Relaxed structures from a DFT study of the etch step (*Si)SiCl3 + HCl(g) → *SiH + SiCl4(g) (HCl breaking the last Si-Si back bond; once the site has reacted with 2 HCl) on Si(110), with one H on each top Si atom

They can include metastable forms, forms that only their symmetry keeps from distorting, and reference structures, such as a clean host or a free molecule. Many lattices were held, and may come from another functional. Learned potentials proposed many of the starting structures, and made any amorphous part.

A slab (2 Cl, 24 H and 60 Si atoms), relaxed in r2SCAN+rVV10 with the first 24 atoms held:
86
Lattice="11.531 0 0 0 10.8715 0 0 0 25" pbc="T T F"
H 0 0.874 6
H 3.844 0.874 6
H 7.687 0.874 6
H 1.922 3.203 6
H 5.766 3.203 6
H 9.609 3.203 6
H 0 6.309 6
H 3.844 6.309 6
H 7.687 6.309 6
H 1.922 8.639 6
H 5.766 8.639 6
H 9.609 8.639 6
Si 0 0 7.214
Si 3.844 0 7.214
Si 7.687 0 7.214
Si 1.922 4.077 7.214
Si 5.766 4.077 7.214
Si 9.609 4.077 7.214
Si 0 5.436 7.214
Si 3.844 5.436 7.214
Si 7.687 5.436 7.214
Si 1.922 9.513 7.214
Si 5.766 9.513 7.214
Si 9.609 9.513 7.214
Si 0.019 1.376 9.109
Si 3.852 1.364 9.138
Si 7.671 1.369 9.123
Si 1.936 2.724 9.123
Si 9.607 2.698 9.109
Si 3.849 6.78 9.141
Si 7.673 6.788 9.119
Si 11.529 6.795 9.115
Si 1.928 8.146 9.119
Si 5.758 8.156 9.126
Si 9.601 8.154 9.124
Si 5.763 2.737 9.175
Si 0.025 0.033 11.022
Si 9.601 4.043 11.02
Si 7.691 5.405 11.019
Si 11.52 5.394 10.997
Si 1.933 9.52 11.019
Si 5.75 9.53 11.033
Si 9.617 9.602 10.977
Si 3.836 0.023 11.073
Si 7.661 0.036 11.051
Si 1.927 4.05 11.062
Si 3.848 5.405 11.063
Si 5.758 4.045 11.176
Si 11.506 6.826 12.83
Si 7.79 6.911 12.791
Si 1.926 8.088 12.871
Si 5.797 8.123 12.901
Si 9.667 8.266 12.859
Si 7.665 1.347 13.021
Si 11.521 1.355 12.969
Si 1.906 2.716 13.012
Si 9.59 2.707 12.957
Si 3.875 6.758 12.971
Si 3.801 1.292 13.078
Si 5.716 2.669 13.171
H 6.514 5.035 14.471
Si 7.866 5.666 14.72
Si 9.622 4.144 14.805
Si 11.475 5.547 14.752
Si 1.847 9.36 14.797
Si 5.796 9.403 14.84
Si 9.623 9.507 14.85
Si 1.799 4.17 14.862
Si 3.798 10.602 14.873
Si 0.019 10.826 14.854
Si 7.677 10.803 14.894
Si 3.756 5.474 14.954
Si 5.352 3.774 15.315
H 7.747 6.517 15.93
H 11.45 6.416 15.967
H 1.787 8.473 15.998
H 5.827 8.499 16.029
H 9.648 8.563 16.007
H 0.089 0.8 16.084
H 7.655 0.78 16.121
H 1.541 3.387 16.098
H 9.657 3.353 16.065
H 3.712 6.387 16.135
H 3.724 0.269 16.244
Cl 4.097 2.607 16.537
Cl 6.839 3.805 16.803

A slab (3 Cl, 25 H and 60 Si atoms), relaxed in r2SCAN+rVV10 with the first 24 atoms held:
88
Lattice="11.531 0 0 0 10.8715 0 0 0 25" pbc="T T F"
H 0 0.874 6
H 3.844 0.874 6
H 7.687 0.874 6
H 1.922 3.203 6
H 5.766 3.203 6
H 9.609 3.203 6
H 0 6.309 6
H 3.844 6.309 6
H 7.687 6.309 6
H 1.922 8.639 6
H 5.766 8.639 6
H 9.609 8.639 6
Si 0 0 7.214
Si 3.844 0 7.214
Si 7.687 0 7.214
Si 1.922 4.077 7.214
Si 5.766 4.077 7.214
Si 9.609 4.077 7.214
Si 0 5.436 7.214
Si 3.844 5.436 7.214
Si 7.687 5.436 7.214
Si 1.922 9.513 7.214
Si 5.766 9.513 7.214
Si 9.609 9.513 7.214
Si 0 1.374 9.112
Si 3.855 1.372 9.121
Si 7.676 1.373 9.113
Si 1.928 2.717 9.117
Si 9.602 2.717 9.114
Si 0.002 6.798 9.113
Si 3.859 6.78 9.126
Si 7.672 6.776 9.142
Si 1.934 8.146 9.121
Si 9.599 8.141 9.118
Si 5.766 8.152 9.127
Si 5.766 2.74 9.199
Si -0.001 0.012 11.015
Si 3.856 0.015 11.027
Si 7.677 0.002 11.003
Si 1.931 4.073 11.028
Si 9.602 4.072 11.024
Si 0 5.413 11
Si 3.861 5.421 11.047
Si 1.923 9.54 11.013
Si 5.764 9.514 11.044
Si 9.61 9.535 11.005
Si 7.675 5.422 11.079
Si 5.769 4.038 11.243
Si 11.528 1.349 12.943
Si 1.901 2.72 12.945
Si 9.613 2.713 12.931
Si 3.827 6.84 12.905
Si 11.525 6.811 12.865
Si 1.9 8.162 12.895
Si 9.625 8.168 12.892
Si 3.799 1.322 12.991
Si 7.734 1.303 12.958
Si 7.706 6.829 12.957
Si 5.77 8.176 12.976
Si 5.776 2.559 13.233
H 4.83 4.357 14.336
Si 3.782 5.381 14.717
Si 1.83 4.119 14.822
Si 9.639 4.096 14.813
Si 11.497 5.491 14.771
Si 1.879 9.446 14.837
Si 9.667 9.456 14.835
Si 0.008 10.849 14.849
Si 7.767 10.793 14.828
Si 5.768 9.548 14.899
Si 3.771 10.793 14.854
Si 7.86 5.608 14.953
H 6.543 4.997 15.217
H 3.599 0.844 16.007
H 7.946 0.872 15.962
H 9.82 3.227 16.005
H 1.729 3.268 16.037
H 4.172 6.099 15.955
H 11.485 6.352 15.992
H 1.854 8.548 16.031
H 9.697 8.578 16.039
H 0.009 0.832 16.073
H 8.151 6.555 16.064
H 5.776 8.648 16.089
Si 5.935 2.431 16.447
Cl 4.293 3.473 17.181
Cl 7.494 3.382 17.444
Cl 5.801 0.699 17.634

A slab (3 Cl, 25 H and 60 Si atoms), relaxed in r2SCAN+rVV10 with the first 24 atoms held:
88
Lattice="11.531 0 0 0 10.8715 0 0 0 25" pbc="T T F"
H 0 0.874 6
H 3.844 0.874 6
H 7.687 0.874 6
H 1.922 3.203 6
H 5.766 3.203 6
H 9.609 3.203 6
H 0 6.309 6
H 3.844 6.309 6
H 7.687 6.309 6
H 1.922 8.639 6
H 5.766 8.639 6
H 9.609 8.639 6
Si 0 0 7.214
Si 3.844 0 7.214
Si 7.687 0 7.214
Si 1.922 4.077 7.214
Si 5.766 4.077 7.214
Si 9.609 4.077 7.214
Si 0 5.436 7.214
Si 3.844 5.436 7.214
Si 7.687 5.436 7.214
Si 1.922 9.513 7.214
Si 5.766 9.513 7.214
Si 9.609 9.513 7.214
Si -0.001 1.376 9.11
Si 3.856 1.372 9.121
Si 7.673 1.374 9.112
Si 1.929 2.717 9.116
Si 9.6 2.717 9.113
Si 0.002 6.798 9.112
Si 3.859 6.777 9.128
Si 7.671 6.775 9.142
Si 1.934 8.145 9.121
Si 9.598 8.14 9.117
Si 5.764 8.152 9.127
Si 5.765 2.743 9.203
Si 3.854 0.019 11.029
Si 7.673 0.003 10.999
Si 11.527 0.016 11.013
Si 1.931 4.071 11.028
Si 9.599 4.07 11.023
Si 11.53 5.41 10.997
Si 1.92 9.545 11.008
Si 5.761 9.515 11.042
Si 9.608 9.54 11
Si 3.861 5.419 11.051
Si 7.673 5.421 11.08
Si 5.769 4.034 11.256
Si 11.527 1.35 12.943
Si 1.9 2.722 12.948
Si 9.609 2.71 12.93
Si 3.819 6.844 12.902
Si 11.52 6.813 12.855
Si 1.893 8.164 12.886
Si 9.623 8.171 12.884
Si 3.797 1.322 12.998
Si 7.734 1.294 12.955
Si 7.705 6.834 12.951
Si 5.766 8.177 12.973
Si 5.78 2.549 13.259
H 4.823 4.388 14.363
Si 3.763 5.4 14.723
Si 1.816 4.128 14.819
Si 9.629 4.098 14.808
Si 11.483 5.497 14.762
Si 1.87 9.438 14.833
Si 9.668 9.451 14.832
Si 0.005 10.847 14.848
Si 7.769 10.785 14.825
Si 7.857 5.617 14.947
Si 5.765 9.545 14.898
Si 3.762 10.784 14.854
H 6.53 5.026 15.21
H 3.582 0.83 16.009
H 7.954 0.87 15.952
H 9.817 3.235 16.003
H 1.706 3.281 16.036
H 4.127 6.131 15.962
H 11.47 6.357 15.983
H 1.843 8.536 16.023
H 9.703 8.569 16.034
H 0.007 0.828 16.074
H 8.158 6.561 16.057
H 5.775 8.644 16.087
Si 5.92 2.458 16.403
Cl 4.27 3.476 17.141
Cl 7.47 3.409 17.409
Cl 5.801 0.726 17.588

A slab (3 Cl, 25 H and 60 Si atoms), relaxed in r2SCAN+rVV10 with the first 24 atoms held:
88
Lattice="11.531 0 0 0 10.8715 0 0 0 25" pbc="T T F"
H 0 0.874 6
H 3.844 0.874 6
H 7.687 0.874 6
H 1.922 3.203 6
H 5.766 3.203 6
H 9.609 3.203 6
H 0 6.309 6
H 3.844 6.309 6
H 7.687 6.309 6
H 1.922 8.639 6
H 5.766 8.639 6
H 9.609 8.639 6
Si 0 0 7.214
Si 3.844 0 7.214
Si 7.687 0 7.214
Si 1.922 4.077 7.214
Si 5.766 4.077 7.214
Si 9.609 4.077 7.214
Si 0 5.436 7.214
Si 3.844 5.436 7.214
Si 7.687 5.436 7.214
Si 1.922 9.513 7.214
Si 5.766 9.513 7.214
Si 9.609 9.513 7.214
Si 0 1.383 9.096
Si 3.866 1.364 9.139
Si 7.665 1.364 9.138
Si 1.936 2.703 9.11
Si 9.594 2.703 9.11
Si 0 6.799 9.112
Si 3.857 6.781 9.128
Si 7.674 6.781 9.128
Si 1.935 8.153 9.12
Si 5.765 8.16 9.128
Si 9.595 8.153 9.119
Si 5.765 2.746 9.194
Si 0 0.04 10.999
Si 1.931 4.029 11.037
Si 9.599 4.029 11.037
Si 0 5.37 10.971
Si 3.846 5.382 11.026
Si 7.684 5.382 11.025
Si 5.765 9.529 11.041
Si 1.933 9.593 10.976
Si 9.597 9.593 10.976
Si 3.871 0.055 11.095
Si 7.66 0.055 11.095
Si 5.765 4.026 11.235
Si 0 6.833 12.765
Si 3.781 6.842 12.83
Si 7.75 6.841 12.83
Si 1.879 8.192 12.814
Si 9.651 8.192 12.814
Si 0 1.343 12.95
Si 5.766 8.092 12.891
Si 1.926 2.687 12.979
Si 9.605 2.687 12.979
Si 3.864 1.335 13.116
Si 7.667 1.335 13.116
Si 5.765 2.743 13.337
Si 0 5.586 14.692
Si 1.782 4.134 14.809
Si 9.749 4.134 14.809
H 4.793 4.926 14.833
H 6.737 4.927 14.832
Si 3.485 5.687 14.818
Si 8.045 5.686 14.817
Si 5.765 9.336 14.839
Si 1.856 9.403 14.792
Si 9.674 9.403 14.792
Si 0 10.819 14.829
Si 3.82 10.63 14.888
Si 7.71 10.63 14.889
Si 5.766 3.76 15.78
H 0 6.434 15.921
H 3.433 6.591 15.988
H 8.098 6.592 15.987
H 5.765 8.41 16.012
H 1.776 8.484 15.964
H 9.755 8.485 15.964
H 0 0.789 16.064
H 1.569 3.417 16.09
H 9.963 3.416 16.09
H 3.767 0.34 16.245
H 7.763 0.339 16.246
Cl 4.155 2.738 16.597
Cl 7.378 2.738 16.595
Cl 5.766 5.327 17.241

A slab (26 H and 59 Si atoms), relaxed in r2SCAN+rVV10 with the first 24 atoms held:
85
Lattice="11.531 0 0 0 10.8715 0 0 0 25" pbc="T T F"
H 0 0.874 6
H 3.844 0.874 6
H 7.687 0.874 6
H 1.922 3.203 6
H 5.766 3.203 6
H 9.609 3.203 6
H 0 6.31 6
H 3.844 6.31 6
H 7.687 6.31 6
H 1.922 8.639 6
H 5.766 8.639 6
H 9.609 8.639 6
Si 0 0 7.214
Si 3.844 0 7.214
Si 7.687 0 7.214
Si 1.922 4.077 7.214
Si 5.766 4.077 7.214
Si 9.609 4.077 7.214
Si 0 5.436 7.214
Si 3.844 5.436 7.214
Si 7.687 5.436 7.214
Si 1.922 9.513 7.214
Si 5.766 9.513 7.214
Si 9.609 9.513 7.214
Si 0 1.365 9.122
Si 3.845 1.359 9.125
Si 7.686 1.359 9.125
Si 1.924 2.719 9.126
Si 5.766 2.72 9.125
Si 9.607 2.719 9.126
Si 0 6.795 9.124
Si 3.844 6.793 9.134
Si 7.686 6.793 9.134
Si 5.765 8.15 9.125
Si 1.921 8.15 9.125
Si 9.61 8.15 9.125
Si 0 0.005 11.034
Si 1.923 4.084 11.039
Si 5.766 4.082 11.042
Si 9.608 4.084 11.039
Si 0 5.441 11.044
Si 1.915 9.513 11.037
Si 5.766 9.501 11.046
Si 9.616 9.513 11.036
Si 3.842 10.858 11.033
Si 7.689 10.858 11.032
Si 3.844 5.439 11.061
Si 7.687 5.439 11.061
Si 3.838 1.341 12.945
Si 7.694 1.341 12.944
Si 0 1.376 12.942
Si 1.932 2.716 12.945
Si 5.766 2.673 12.914
Si 9.599 2.717 12.945
Si 0 6.798 12.964
Si 3.84 6.8 12.984
Si 7.691 6.801 12.984
Si 1.918 8.165 12.961
Si 5.766 8.152 12.976
Si 9.613 8.165 12.96
H 5.767 3.505 14.151
Si 11.53 5.396 14.849
Si 0 0.025 14.852
Si 1.904 4.059 14.862
Si 9.624 4.059 14.862
Si 1.909 9.544 14.865
Si 5.765 9.529 14.876
Si 9.622 9.544 14.865
Si 3.842 10.867 14.867
Si 7.689 10.867 14.867
Si 3.611 5.631 15.012
Si 7.919 5.633 15.012
H 4.862 5.02 15.505
H 6.668 5.025 15.507
H 3.187 6.636 16.027
H 8.347 6.638 16.027
H 0 0.898 16.066
H 3.848 0.89 16.065
H 7.683 0.891 16.064
H 1.89 3.194 16.079
H 9.639 3.193 16.08
H -0.001 6.25 16.076
H 1.878 8.693 16.091
H 5.765 8.653 16.088
H 9.653 8.693 16.091
